Relaxed surfaces of Pd11Ge2Te2 (Fd-3m)

Miller indices refer to the conventional cell with roughly a = 12.3 Å. A slab's termination, or an adsorbate's site, needn't be the most stable one. Unless it was free, the lattice is the bulk crystal's, which may come from another functional.

A (111) slab (4 Ge, 22 Pd and 4 Te atoms), relaxed in RPBE with the first 11 atoms held:
30
Lattice="8.9276 0 0 -4.4638 7.7315 0 0 0 20.5156" pbc="T T F"
Pd 6.696 1.289 9.873
Pd 2.232 0.983 10.09
Pd -0.265 5.307 10.09
Pd 4.729 5.307 10.09
Ge 0 0 10.785
Ge 4.464 0 10.785
Ge -2.232 3.866 10.785
Te 2.232 3.866 10.785
Pd -0.265 2.424 11.48
Pd 4.729 2.424 11.48
Pd 2.232 6.749 11.48
Te 2.232 1.242 7.249
Te -0.04 5.178 7.249
Te 4.504 5.178 7.249
Ge 6.696 1.289 7.44
Pd -2.232 6.443 8.106
Pd 4.659 0.113 8.244
Pd 8.732 0.113 8.244
Pd 6.696 3.64 8.244
Pd 0.593 2.919 8.619
Pd 3.871 2.919 8.619
Pd 2.232 5.758 8.619
Pd -2.232 6.443 11.8
Pd 2.232 1.752 12.677
Pd 0.401 4.923 12.677
Pd 4.062 4.923 12.677
Pd 6.696 1.289 13.014
Pd -2.232 3.993 13.176
Pd -4.353 7.668 13.176
Pd -0.11 7.668 13.176

A (111) slab (4 Ge, 22 Pd and 4 Te atoms), relaxed in RPBE with the first 15 atoms held:
30
Lattice="8.9276 0 0 -4.4638 7.7315 0 0 0 20.5156" pbc="T T F"
Te 2.232 1.242 5.999
Te -0.04 5.178 5.999
Te 4.504 5.178 5.999
Ge 6.696 1.289 6.19
Pd -2.232 6.443 6.856
Pd 4.659 0.113 6.994
Pd 8.732 0.113 6.994
Pd 6.696 3.64 6.994
Pd 0.593 2.919 7.369
Pd 3.871 2.919 7.369
Pd 2.232 5.758 7.369
Pd 6.696 1.289 8.623
Pd 2.232 0.983 8.84
Pd -0.265 5.307 8.84
Pd 4.729 5.307 8.84
Ge 4.473 0.005 9.59
Ge 8.918 0.005 9.59
Ge 6.696 3.855 9.59
Pd -0.105 2.516 10.139
Pd 4.569 2.516 10.139
Pd 2.232 6.565 10.139
Te 2.232 3.866 10.467
Pd -2.232 6.443 10.617
Pd 6.696 1.289 11.468
Pd 2.232 1.469 11.533
Pd 0.156 5.064 11.533
Pd 4.308 5.064 11.533
Pd -2.232 3.899 11.992
Pd -4.435 7.715 11.992
Pd -0.029 7.715 11.992

A (111) slab (4 Ge, 22 Pd and 4 Te atoms), relaxed in RPBE with the first 15 atoms held:
30
Lattice="8.9276 0 0 -4.4638 7.7315 0 0 0 20.5156" pbc="T T F"
Pd -2.232 3.993 6.09
Pd -4.353 7.668 6.09
Pd -0.11 7.668 6.09
Pd 6.696 1.289 6.251
Pd 2.232 1.752 6.588
Pd 0.401 4.923 6.588
Pd 4.062 4.923 6.588
Pd -2.232 6.443 7.465
Pd -0.265 2.424 7.786
Pd 4.729 2.424 7.786
Pd 2.232 6.749 7.786
Ge 0 0 8.481
Ge 4.464 0 8.481
Ge -2.232 3.866 8.481
Te 2.232 3.866 8.481
Pd 2.232 0.974 9.283
Pd 6.696 1.289 9.341
Pd -0.272 5.311 9.283
Pd 4.736 5.311 9.283
Pd 0.568 2.905 10.682
Pd 3.895 2.905 10.682
Pd 2.232 5.787 10.682
Pd 4.651 0.108 11.019
Pd 8.741 0.108 11.019
Pd 6.696 3.65 11.019
Pd -2.232 6.443 11.35
Ge 6.696 1.289 11.779
Te 2.232 1.272 12.075
Te -0.014 5.163 12.075
Te 4.478 5.163 12.075

A (111) slab with H added as an adsorbate (4 Ge, 1 H, 22 Pd and 4 Te atoms), relaxed in RPBE with the first 15 atoms held:
31
Lattice="8.9276 0 0 -4.4638 7.7315 0 0 0 20.5156" pbc="T T F"
Te 2.232 1.242 5.999
Te -0.04 5.178 5.999
Te 4.504 5.178 5.999
Ge 6.696 1.289 6.19
Pd -2.232 6.443 6.856
Pd 4.659 0.113 6.994
Pd 8.732 0.113 6.994
Pd 6.696 3.64 6.994
Pd 0.593 2.919 7.369
Pd 3.871 2.919 7.369
Pd 2.232 5.758 7.369
Pd 6.696 1.289 8.623
Pd 2.232 0.983 8.84
Pd -0.265 5.307 8.84
Pd 4.729 5.307 8.84
Ge 4.478 0.023 9.594
Ge 6.679 3.855 9.605
Ge -4.449 7.716 9.616
Pd -0.138 2.502 10.139
Pd 4.546 2.519 10.173
Pd 2.221 6.586 10.155
Te 2.196 3.872 10.356
Pd -2.276 6.447 10.706
Pd 6.645 1.303 11.477
Pd 2.182 1.523 11.544
Pd 4.235 5.058 11.543
Pd 0.162 5.028 11.575
Pd 6.652 3.906 12.018
Pd -0.089 7.716 12.02
Pd 4.436 7.729 12.026
H -1.216 6.231 12.204

A (111) slab with H added as an adsorbate (4 Ge, 1 H, 22 Pd and 4 Te atoms), relaxed in RPBE with the first 15 atoms held:
31
Lattice="8.9276 0 0 -4.4638 7.7315 0 0 0 20.5156" pbc="T T F"
Te 2.232 1.242 5.999
Te -0.04 5.178 5.999
Te 4.504 5.178 5.999
Ge 6.696 1.289 6.19
Pd -2.232 6.443 6.856
Pd 4.659 0.113 6.994
Pd 8.732 0.113 6.994
Pd 6.696 3.64 6.994
Pd 0.593 2.919 7.369
Pd 3.871 2.919 7.369
Pd 2.232 5.758 7.369
Pd 6.696 1.289 8.623
Pd 2.232 0.983 8.84
Pd -0.265 5.307 8.84
Pd 4.729 5.307 8.84
Ge 4.474 0.025 9.601
Ge 6.679 3.844 9.601
Ge -4.442 7.719 9.613
Pd -0.14 2.503 10.151
Pd 4.542 2.532 10.167
Pd 2.226 6.601 10.151
Te 2.201 3.884 10.343
Pd -2.277 6.469 10.709
Pd 6.625 1.33 11.481
Pd 2.186 1.533 11.542
Pd 4.229 5.072 11.542
Pd 0.186 5.047 11.573
Pd 8.888 0.023 12.021
Pd -2.259 3.951 12.018
Pd -0.087 7.713 12.018
H -1.372 5.947 12.193

A (111) slab with H added as an adsorbate (4 Ge, 1 H, 22 Pd and 4 Te atoms), relaxed in RPBE with the first 15 atoms held:
31
Lattice="8.9276 0 0 -4.4638 7.7315 0 0 0 20.5156" pbc="T T F"
Te 2.232 1.242 5.999
Te -0.04 5.178 5.999
Te 4.504 5.178 5.999
Ge 6.696 1.289 6.19
Pd -2.232 6.443 6.856
Pd 4.659 0.113 6.994
Pd 8.732 0.113 6.994
Pd 6.696 3.64 6.994
Pd 0.593 2.919 7.369
Pd 3.871 2.919 7.369
Pd 2.232 5.758 7.369
Pd 6.696 1.289 8.623
Pd 2.232 0.983 8.84
Pd -0.265 5.307 8.84
Pd 4.729 5.307 8.84
Ge 4.473 0.005 9.609
Ge 8.918 0.005 9.609
Ge 6.696 3.855 9.609
Pd -0.118 2.509 10.154
Pd 4.582 2.509 10.154
Pd 2.232 6.579 10.154
Te 2.232 3.866 10.378
Pd -2.232 6.443 10.762
Pd 6.696 1.289 11.489
Pd 2.232 1.513 11.54
Pd 0.194 5.042 11.54
Pd 4.269 5.042 11.54
Pd -2.232 3.908 12.028
Pd -4.427 7.71 12.028
Pd -0.037 7.71 12.028
H -2.232 6.443 12.393

A (110) slab (8 Ge, 44 Pd and 8 Te atoms), relaxed in RPBE with the first 30 atoms held:
60
Lattice="8.9276 0 0 0 12.6255 0 0 0 21.6032" pbc="T T F"
Te 0 0 9.999
Te 4.464 0 9.999
Pd 2.232 1.953 9.999
Pd 5.091 2.713 9.999
Pd 8.3 2.713 9.999
Pd 2.232 4.735 9.999
Pd 6.696 5.109 9.999
Ge 0 6.313 9.999
Ge 4.464 6.313 9.999
Pd 2.232 7.517 9.999
Pd 6.696 7.891 9.999
Pd 0.628 9.913 9.999
Pd 3.836 9.913 9.999
Pd 6.696 10.673 9.999
Pd 6.696 0.444 11.604
Pd 2.232 12.182 11.604
Pd 0.265 4.735 11.967
Pd 4.199 4.735 11.967
Pd 4.729 7.891 11.967
Pd 8.663 7.891 11.967
Ge 2.232 3.156 12.231
Te 6.696 3.156 12.231
Te 2.232 9.469 12.231
Ge 6.696 9.469 12.231
Pd 0.265 1.578 12.496
Pd 4.199 1.578 12.496
Pd 4.729 11.047 12.496
Pd 8.663 11.047 12.496
Pd 6.696 5.869 12.859
Pd 2.232 6.756 12.859
Pd 2.232 6.156 7.538
Pd 6.696 6.469 7.538
Pd 0.589 1.737 7.643
Pd 3.875 1.737 7.643
Te 6.696 3.103 7.575
Te 2.232 9.522 7.575
Pd 5.053 10.889 7.643
Pd 8.339 10.889 7.643
Ge 2.232 3.571 7.757
Ge 6.696 9.054 7.757
Pd 4.524 4.68 8.03
Pd 8.867 4.68 8.03
Pd 0.06 7.945 8.03
Pd 4.404 7.945 8.03
Pd 6.696 0.588 8.473
Pd 2.232 12.037 8.473
Pd 6.696 1.228 14.335
Pd 2.232 11.398 14.335
Pd 5.048 3.583 14.381
Pd 8.343 3.583 14.381
Pd 2.232 4.39 14.356
Te 0 6.313 14.428
Te 4.464 6.313 14.428
Pd 6.696 8.236 14.356
Pd 0.584 9.042 14.381
Pd 3.88 9.042 14.381
Ge 0 0 14.503
Ge 4.464 0 14.503
Pd 2.232 1.569 14.457
Pd 6.696 11.056 14.457

A (110) slab (8 Ge, 44 Pd and 8 Te atoms), relaxed in RPBE with the first 30 atoms held:
60
Lattice="8.9276 0 0 0 12.6255 0 0 0 21.6032" pbc="T T F"
Ge 0 0 5.85
Ge 4.464 0 5.85
Pd 2.232 1.569 5.897
Te 0 6.313 5.925
Te 4.464 6.313 5.925
Pd 6.696 11.056 5.897
Pd 6.696 1.228 6.018
Pd 5.048 3.583 5.972
Pd 8.343 3.583 5.972
Pd 2.232 4.39 5.997
Pd 6.696 8.236 5.997
Pd 0.584 9.042 5.972
Pd 3.88 9.042 5.972
Pd 2.232 11.398 6.018
Pd 6.696 5.869 7.494
Pd 2.232 6.756 7.494
Pd 0.265 1.578 7.857
Pd 4.199 1.578 7.857
Pd 4.729 11.047 7.857
Pd 8.663 11.047 7.857
Ge 2.232 3.156 8.122
Te 6.696 3.156 8.122
Te 2.232 9.469 8.122
Ge 6.696 9.469 8.122
Pd 0.265 4.735 8.387
Pd 4.199 4.735 8.387
Pd 4.729 7.891 8.387
Pd 8.663 7.891 8.387
Pd 6.696 0.444 8.749
Pd 2.232 12.182 8.749
Pd 2.232 1.968 10.304
Pd 5.175 2.661 10.32
Pd 8.216 2.661 10.32
Pd 6.696 5.075 10.331
Pd 2.232 7.551 10.331
Pd 0.711 9.965 10.32
Pd 3.752 9.965 10.32
Pd 6.696 10.658 10.304
Te 0 0 10.442
Te 4.464 0 10.442
Pd 2.232 4.768 10.357
Ge 0 6.313 10.371
Ge 4.464 6.313 10.371
Pd 6.696 7.857 10.357
Pd 6.696 0.564 11.937
Pd 2.232 12.062 11.937
Pd 4.53 4.655 12.295
Pd 8.862 4.655 12.295
Pd 0.066 7.97 12.295
Pd 4.398 7.97 12.295
Ge 2.232 3.585 12.581
Ge 6.696 9.041 12.581
Pd 0.575 1.758 12.682
Pd 3.889 1.758 12.682
Pd 5.039 10.867 12.682
Pd 8.352 10.867 12.682
Te 6.696 3.098 12.809
Pd 2.232 6.174 12.797
Pd 6.696 6.452 12.797
Te 2.232 9.528 12.809

A (110) slab with H added as an adsorbate (8 Ge, 1 H, 44 Pd and 8 Te atoms), relaxed in RPBE with the first 30 atoms held:
61
Lattice="8.9276 0 0 0 12.6255 0 0 0 21.6032" pbc="T T F"
Te 6.696 3.103 6.325
Pd 2.232 6.156 6.288
Pd 6.696 6.469 6.288
Te 2.232 9.522 6.325
Pd 0.589 1.737 6.393
Pd 3.875 1.737 6.393
Pd 5.053 10.889 6.393
Pd 8.339 10.889 6.393
Ge 2.232 3.571 6.507
Ge 6.696 9.054 6.507
Pd 4.524 4.68 6.78
Pd 8.867 4.68 6.78
Pd 0.06 7.945 6.78
Pd 4.404 7.945 6.78
Pd 6.696 0.588 7.223
Pd 2.232 12.037 7.223
Te 0 0 8.749
Te 4.464 0 8.749
Pd 2.232 1.953 8.749
Pd 5.091 2.713 8.749
Pd 8.3 2.713 8.749
Pd 2.232 4.735 8.749
Pd 6.696 5.109 8.749
Ge 0 6.313 8.749
Ge 4.464 6.313 8.749
Pd 2.232 7.517 8.749
Pd 6.696 7.891 8.749
Pd 0.628 9.913 8.749
Pd 3.836 9.913 8.749
Pd 6.696 10.673 8.749
Pd 6.679 0.573 10.216
Pd 2.228 12.061 10.2
Pd 0.287 4.827 10.729
Pd 4.19 4.821 10.746
Pd 4.769 7.769 10.741
Pd 8.654 7.816 10.729
Ge 2.246 3.189 10.973
Te 6.71 3.156 11.044
Te 2.242 9.463 11.017
Ge 6.686 9.45 10.973
Pd 8.553 11.162 11.143
Pd 0.357 1.48 11.182
Pd 4.079 1.462 11.211
Pd 4.819 11.149 11.173
Pd 2.241 6.932 11.812
Pd 6.724 5.66 11.88
Pd 6.759 1.153 12.994
Pd 2.3 11.5 12.962
Pd 4.935 3.398 13.081
Pd 8.547 3.457 13.123
Pd 2.258 4.471 13.138
Pd 6.71 8.178 13.085
Pd 4.042 9.186 13.056
Pd 0.436 9.272 13.061
Pd 6.701 10.978 13.237
Pd 2.156 1.646 13.319
Te 4.457 6.275 13.256
Te 0.01 6.403 13.25
Ge 0.017 12.542 13.254
Ge 4.533 12.621 13.263
H 1.283 3.132 13.921

A (110) slab with H added as an adsorbate (8 Ge, 1 H, 44 Pd and 8 Te atoms), relaxed in RPBE with the first 30 atoms held:
61
Lattice="8.9276 0 0 0 12.6255 0 0 0 21.6032" pbc="T T F"
Ge 0 0 5.85
Ge 4.464 0 5.85
Pd 2.232 1.569 5.897
Te 0 6.313 5.925
Te 4.464 6.313 5.925
Pd 6.696 11.056 5.897
Pd 6.696 1.228 6.018
Pd 5.048 3.583 5.972
Pd 8.343 3.583 5.972
Pd 2.232 4.39 5.997
Pd 6.696 8.236 5.997
Pd 0.584 9.042 5.972
Pd 3.88 9.042 5.972
Pd 2.232 11.398 6.018
Pd 6.696 5.869 7.494
Pd 2.232 6.756 7.494
Pd 0.265 1.578 7.857
Pd 4.199 1.578 7.857
Pd 4.729 11.047 7.857
Pd 8.663 11.047 7.857
Ge 2.232 3.156 8.122
Te 6.696 3.156 8.122
Te 2.232 9.469 8.122
Ge 6.696 9.469 8.122
Pd 0.265 4.735 8.387
Pd 4.199 4.735 8.387
Pd 4.729 7.891 8.387
Pd 8.663 7.891 8.387
Pd 6.696 0.444 8.749
Pd 2.232 12.182 8.749
Pd 2.232 1.962 10.288
Pd 5.188 2.635 10.34
Pd 8.204 2.635 10.34
Pd 6.696 5.065 10.313
Pd 2.232 7.555 10.336
Pd 6.696 10.66 10.268
Te 0.012 0.002 10.386
Te 4.451 0.002 10.386
Pd 2.232 4.767 10.352
Ge 4.47 6.325 10.36
Ge 8.922 6.325 10.36
Pd 6.696 7.861 10.382
Pd 0.69 9.967 10.369
Pd 3.774 9.967 10.369
Pd 2.232 12.052 11.921
Pd 6.696 0.621 12.01
Pd 4.511 4.659 12.269
Pd 8.88 4.659 12.269
Pd 0.068 7.959 12.318
Pd 4.396 7.959 12.318
Ge 2.232 3.604 12.59
Pd 0.62 1.763 12.689
Pd 3.844 1.763 12.689
Ge 6.696 8.901 12.685
Pd 5.188 10.843 12.743
Pd 8.203 10.843 12.743
Te 6.696 3.18 12.817
Pd 2.232 6.178 12.805
Pd 6.696 6.382 12.824
Te 2.232 9.526 12.8
H 6.696 11.831 13.168

A (110) slab with H added as an adsorbate (8 Ge, 1 H, 44 Pd and 8 Te atoms), relaxed in RPBE with the first 30 atoms held:
61
Lattice="8.9276 0 0 0 12.6255 0 0 0 21.6032" pbc="T T F"
Te 6.696 3.103 6.325
Pd 2.232 6.156 6.288
Pd 6.696 6.469 6.288
Te 2.232 9.522 6.325
Pd 0.589 1.737 6.393
Pd 3.875 1.737 6.393
Pd 5.053 10.889 6.393
Pd 8.339 10.889 6.393
Ge 2.232 3.571 6.507
Ge 6.696 9.054 6.507
Pd 4.524 4.68 6.78
Pd 8.867 4.68 6.78
Pd 0.06 7.945 6.78
Pd 4.404 7.945 6.78
Pd 6.696 0.588 7.223
Pd 2.232 12.037 7.223
Te 0 0 8.749
Te 4.464 0 8.749
Pd 2.232 1.953 8.749
Pd 5.091 2.713 8.749
Pd 8.3 2.713 8.749
Pd 2.232 4.735 8.749
Pd 6.696 5.109 8.749
Ge 0 6.313 8.749
Ge 4.464 6.313 8.749
Pd 2.232 7.517 8.749
Pd 6.696 7.891 8.749
Pd 0.628 9.913 8.749
Pd 3.836 9.913 8.749
Pd 6.696 10.673 8.749
Pd 6.696 0.567 10.193
Pd 2.232 12.046 10.21
Pd 0.274 4.818 10.725
Pd 4.19 4.818 10.725
Pd 4.768 7.797 10.735
Pd 8.624 7.797 10.735
Ge 2.232 3.18 10.977
Te 6.696 3.175 11.018
Te 2.232 9.465 11.048
Ge 6.696 9.454 11
Pd 0.371 1.468 11.156
Pd 4.093 1.468 11.156
Pd 4.829 11.162 11.207
Pd 8.562 11.162 11.207
Pd 6.696 5.708 11.834
Pd 2.232 6.928 11.794
Pd 6.696 1.134 12.943
Pd 2.232 11.483 12.989
Pd 4.88 3.395 13.06
Pd 8.511 3.395 13.06
Pd 2.232 4.46 13.089
Pd 0.46 9.174 13.067
Pd 4.004 9.174 13.067
Pd 2.232 1.659 13.244
Te 0.007 6.294 13.24
Te 4.457 6.294 13.24
Pd 6.696 8.169 13.166
Ge 0.029 0.061 13.266
Ge 4.435 0.061 13.266
Pd 6.696 11.008 13.34
H 6.696 9.511 14.231

A (110) slab with H added as an adsorbate (8 Ge, 1 H, 44 Pd and 8 Te atoms), relaxed in RPBE with the first 30 atoms held:
61
Lattice="8.9276 0 0 0 12.6255 0 0 0 21.6032" pbc="T T F"
Te 6.696 3.103 6.325
Pd 2.232 6.156 6.288
Pd 6.696 6.469 6.288
Te 2.232 9.522 6.325
Pd 0.589 1.737 6.393
Pd 3.875 1.737 6.393
Pd 5.053 10.889 6.393
Pd 8.339 10.889 6.393
Ge 2.232 3.571 6.507
Ge 6.696 9.054 6.507
Pd 4.524 4.68 6.78
Pd 8.867 4.68 6.78
Pd 0.06 7.945 6.78
Pd 4.404 7.945 6.78
Pd 6.696 0.588 7.223
Pd 2.232 12.037 7.223
Te 0 0 8.749
Te 4.464 0 8.749
Pd 2.232 1.953 8.749
Pd 5.091 2.713 8.749
Pd 8.3 2.713 8.749
Pd 2.232 4.735 8.749
Pd 6.696 5.109 8.749
Ge 0 6.313 8.749
Ge 4.464 6.313 8.749
Pd 2.232 7.517 8.749
Pd 6.696 7.891 8.749
Pd 0.628 9.913 8.749
Pd 3.836 9.913 8.749
Pd 6.696 10.673 8.749
Pd 6.696 0.473 10.281
Pd 2.232 12.057 10.28
Pd 0.218 4.785 10.713
Pd 4.246 4.785 10.713
Pd 4.789 7.79 10.773
Pd 8.602 7.79 10.773
Te 2.232 9.4 10.925
Ge 2.232 3.183 10.966
Te 6.696 3.151 11.018
Ge 6.696 9.487 10.972
Pd 0.35 1.461 11.133
Pd 4.114 1.461 11.133
Pd 4.737 11.051 11.254
Pd 8.654 11.051 11.254
Pd 2.232 6.784 11.598
Pd 6.696 5.655 11.971
Pd 6.696 1.203 13.016
Pd 4.842 3.358 13.084
Pd 8.55 3.358 13.084
Pd 2.232 4.436 13.098
Pd 6.696 8.229 13.063
Pd 2.232 11.422 13.146
Ge 0.023 0.059 13.239
Ge 4.441 0.059 13.239
Pd 2.232 1.619 13.192
Pd 0.702 8.992 13.157
Pd 3.762 8.992 13.157
Pd 6.696 11.057 13.219
Te 0.051 6.254 13.258
Te 4.413 6.254 13.258
H 2.232 9.705 13.927

A (110) slab (8 Ge, 44 Pd and 8 Te atoms), relaxed in RPBE with the first 30 atoms held:
60
Lattice="8.9276 0 0 0 12.6255 0 0 0 21.6032" pbc="T T F"
Te 6.696 3.103 6.325
Pd 2.232 6.156 6.288
Pd 6.696 6.469 6.288
Te 2.232 9.522 6.325
Pd 0.589 1.737 6.393
Pd 3.875 1.737 6.393
Pd 5.053 10.889 6.393
Pd 8.339 10.889 6.393
Ge 2.232 3.571 6.507
Ge 6.696 9.054 6.507
Pd 4.524 4.68 6.78
Pd 8.867 4.68 6.78
Pd 0.06 7.945 6.78
Pd 4.404 7.945 6.78
Pd 6.696 0.588 7.223
Pd 2.232 12.037 7.223
Te 0 0 8.749
Te 4.464 0 8.749
Pd 2.232 1.953 8.749
Pd 5.091 2.713 8.749
Pd 8.3 2.713 8.749
Pd 2.232 4.735 8.749
Pd 6.696 5.109 8.749
Ge 0 6.313 8.749
Ge 4.464 6.313 8.749
Pd 2.232 7.517 8.749
Pd 6.696 7.891 8.749
Pd 0.628 9.913 8.749
Pd 3.836 9.913 8.749
Pd 6.696 10.673 8.749
Pd 6.697 0.571 10.219
Pd 2.233 12.063 10.221
Pd 0.28 4.829 10.73
Pd 4.182 4.828 10.731
Pd 4.738 7.796 10.73
Pd 8.652 7.796 10.732
Ge 2.23 3.175 10.984
Te 6.689 3.173 11.015
Ge 6.694 9.446 10.984
Te 2.23 9.458 11.016
Pd 0.35 1.482 11.18
Pd 4.111 1.477 11.174
Pd 4.823 11.153 11.164
Pd 8.567 11.155 11.164
Pd 6.692 5.694 11.83
Pd 2.229 6.948 11.852
Pd 6.701 1.177 12.999
Pd 2.241 11.465 12.997
Pd 4.891 3.427 13.065
Pd 8.492 3.443 13.064
Pd 2.232 4.454 13.093
Pd 6.702 8.174 13.096
Pd 0.422 9.223 13.059
Pd 4.05 9.213 13.058
Pd 2.238 1.64 13.228
Pd 6.699 10.994 13.23
Ge -0.001 12.619 13.243
Ge 4.474 12.624 13.239
Te 4.464 6.317 13.276
Te 8.925 6.311 13.269
